Relaxed surfaces of GaSb (P63mc)

Miller indices refer to the conventional cell with roughly a = 4.3 Å, c = 7.1 Å. A slab's termination, or an adsorbate's site, needn't be the most stable one. Unless it was free, the lattice is the bulk crystal's, which may come from another functional.

A (10-10) slab (8 Ga and 8 Sb atoms), relaxed in r2SCAN:
16
Lattice="4.3213 0 0 0 7.1243 0 0 0 26.7545" pbc="T T F"
Sb 2.161 2.766 6.864
Ga 2.161 0.345 7.719
Ga 0 3.392 8.298
Sb 0 6.125 8.393
Sb 0 2.627 10.853
Ga 0 7.087 10.914
Ga 2.161 3.508 12.104
Sb 2.161 6.174 12.15
Sb 2.161 2.612 14.605
Ga 2.161 7.07 14.65
Ga 0 3.525 15.84
Sb 0 6.189 15.902
Sb 0 2.563 18.361
Ga 0 6.954 18.456
Ga 2.161 3.907 19.035
Sb 2.161 6.328 19.891

A (11-20) slab (14 Ga and 14 Sb atoms), relaxed in r2SCAN:
28
Lattice="7.1243 0 0 0 7.4847 0 0 0 27.2439" pbc="T T F"
Sb 6.24 2.365 6.917
Sb 2.678 5.12 6.917
Ga 3.792 2.881 7.656
Ga 0.23 4.603 7.656
Ga 7.062 1.31 9.223
Ga 3.499 6.175 9.223
Sb 2.61 1.212 9.306
Sb 6.172 6.273 9.306
Sb 6.185 2.492 11.446
Sb 2.622 4.992 11.446
Ga 3.516 2.492 11.467
Ga 7.078 4.993 11.467
Sb 2.619 1.239 13.622
Ga 7.08 1.257 13.622
Ga 3.518 6.227 13.622
Sb 6.181 6.245 13.622
Ga 3.516 2.492 15.777
Sb 6.185 2.492 15.798
Sb 2.622 4.992 15.798
Ga 7.078 4.993 15.777
Sb 2.61 1.212 17.938
Sb 6.172 6.273 17.938
Ga 7.062 1.31 18.021
Ga 3.499 6.175 18.021
Ga 3.792 2.881 19.587
Ga 0.23 4.603 19.587
Sb 6.24 2.365 20.327
Sb 2.678 5.12 20.327

A (21-30) slab (16 Ga and 16 Sb atoms), relaxed in r2SCAN:
32
Lattice="7.1243 0 0 0 11.4331 0 0 0 24.6528" pbc="T T F"
Sb 2.678 9.09 6.911
Sb 6.224 6.375 7.44
Ga 0.246 8.695 7.744
Ga 3.777 7.033 8.066
Sb 2.729 1.71 8.259
Sb 6.105 10.613 9.029
Ga 3.391 10.662 8.959
Ga 0.3 1.447 9.074
Ga 7.052 5.767 9.9
Sb 2.601 5.663 9.976
Ga 3.471 3.151 10.352
Sb 6.152 3.299 10.428
Sb 2.597 9.792 11.356
Ga 7.049 9.791 11.42
Ga 3.495 7.335 11.854
Sb 6.167 7.329 11.874
Sb 2.605 2.471 12.779
Ga 7.057 2.465 12.799
Ga 3.487 0.009 13.233
Sb 6.159 0.007 13.297
Sb 2.59 6.501 14.225
Ga 7.033 6.648 14.301
Sb 6.163 4.137 14.677
Ga 3.49 4.033 14.753
Ga 3.862 8.353 15.579
Sb 2.543 10.62 15.624
Ga 6.954 10.571 15.694
Sb 6.291 8.089 16.394
Ga 0.214 2.766 16.587
Ga 3.808 1.105 16.909
Sb 2.662 3.425 17.213
Sb 6.24 0.71 17.742

A (10-12) slab (24 Ga and 24 Sb atoms), relaxed in r2SCAN with the first 22 atoms held:
48
Lattice="8.6426 0 0 0 10.3333 0 0 0 29.1105" pbc="T T F"
Sb 0 8.556 11.65
Sb 4.321 8.556 11.65
Ga 2.161 4.008 12.3
Ga 6.482 4.008 12.3
Sb 0 2.486 12.51
Sb 4.321 2.486 12.51
Ga 2.161 8.272 13.16
Ga 6.482 8.272 13.16
Sb 2.161 5.845 14.23
Sb 6.482 5.845 14.23
Ga 0 1.298 14.881
Ga 4.321 1.298 14.881
Sb 2.161 10.108 15.09
Sb 6.482 10.108 15.09
Ga 0 5.561 15.741
Ga 4.321 5.561 15.741
Sb 0 3.134 16.81
Sb 4.321 3.134 16.81
Ga 2.161 8.92 17.461
Ga 6.482 8.92 17.461
Sb 0 7.398 17.67
Sb 4.321 7.398 17.67
Sb 8.624 7.598 7.083
Sb 4.315 7.671 7.061
Ga 2.115 8.987 7.642
Ga 6.496 8.999 7.657
Ga 7.337 3.291 8.395
Ga 1.157 3.252 8.59
Sb 2.191 0.887 9.034
Sb 6.457 0.896 9.047
Ga 4.345 6.79 9.591
Ga 0.005 6.795 9.672
Sb 6.497 5.242 9.926
Sb 2.167 5.251 9.926
Ga 0.004 0.643 10.604
Ga 4.319 0.666 10.614
Ga 2.16 3.097 18.325
Ga 6.482 3.099 18.463
Sb 2.165 0.579 19.227
Sb 6.486 0.44 19.432
Ga 0.09 6.163 20.079
Ga 4.242 6.161 20.078
Sb 2.165 4.541 20.47
Ga 0.12 9.846 20.487
Ga 4.21 9.847 20.488
Sb 6.486 4.746 20.556
Sb 0.708 7.918 22.094
Sb 3.624 7.916 22.094

A (10-12) slab (24 Ga and 24 Sb atoms), relaxed in r2SCAN with the first 22 atoms held:
48
Lattice="8.6426 0 0 0 10.3333 0 0 0 29.1105" pbc="T T F"
Sb 0 8.556 11.65
Sb 4.321 8.556 11.65
Ga 2.161 4.008 12.3
Ga 6.482 4.008 12.3
Sb 0 2.486 12.51
Sb 4.321 2.486 12.51
Ga 2.161 8.272 13.16
Ga 6.482 8.272 13.16
Sb 2.161 5.845 14.23
Sb 6.482 5.845 14.23
Ga 0 1.298 14.881
Ga 4.321 1.298 14.881
Sb 2.161 10.108 15.09
Sb 6.482 10.108 15.09
Ga 0 5.561 15.741
Ga 4.321 5.561 15.741
Sb 0 3.134 16.81
Sb 4.321 3.134 16.81
Ga 2.161 8.92 17.461
Ga 6.482 8.92 17.461
Sb 0 7.398 17.67
Sb 4.321 7.398 17.67
Sb 8.615 7.599 7.096
Sb 4.319 7.67 7.078
Ga 2.112 8.978 7.662
Ga 6.493 9.014 7.674
Ga 7.291 3.327 8.245
Ga 1.097 3.246 8.608
Sb 2.192 0.891 9.033
Sb 6.47 0.923 9.044
Ga 4.354 6.776 9.6
Ga 8.64 6.783 9.679
Sb 2.165 5.243 9.929
Sb 6.497 5.214 9.919
Ga 0.004 0.643 10.598
Ga 4.329 0.668 10.604
Ga 2.16 3.104 18.317
Ga 6.482 3.098 18.452
Sb 2.162 0.586 19.225
Sb 6.484 0.446 19.433
Ga 0.104 6.178 20.09
Ga 4.219 6.176 20.09
Sb 2.161 4.546 20.465
Sb 6.483 4.787 20.512
Ga 0.119 9.86 20.49
Ga 4.205 9.862 20.49
Sb 0.704 7.933 22.103
Sb 3.622 7.934 22.101
